Relaxed crystal structures

GdAsS (Pnma), relaxed in r2SCAN:
{"group": "Pnma", "cell": {"a": 17.126, "b": 3.845, "c": 3.894}, "sites": [["Gd", "4c", 0.1459, 0.25, 0.2342], ["As", "4c", 0.0018, 0.25, 0.7114], ["S", "4c", 0.3134, 0.25, 0.2368]]}

LuHS (P-6m2), relaxed in r2SCAN:
{"group": "P-6m2", "cell": {"a": 3.638, "c": 3.661}, "sites": [["Lu", "1a", 0, 0, 0], ["H", "1c", "1/3", "2/3", 0], ["S", "1f", "2/3", "1/3", 0.5]]}
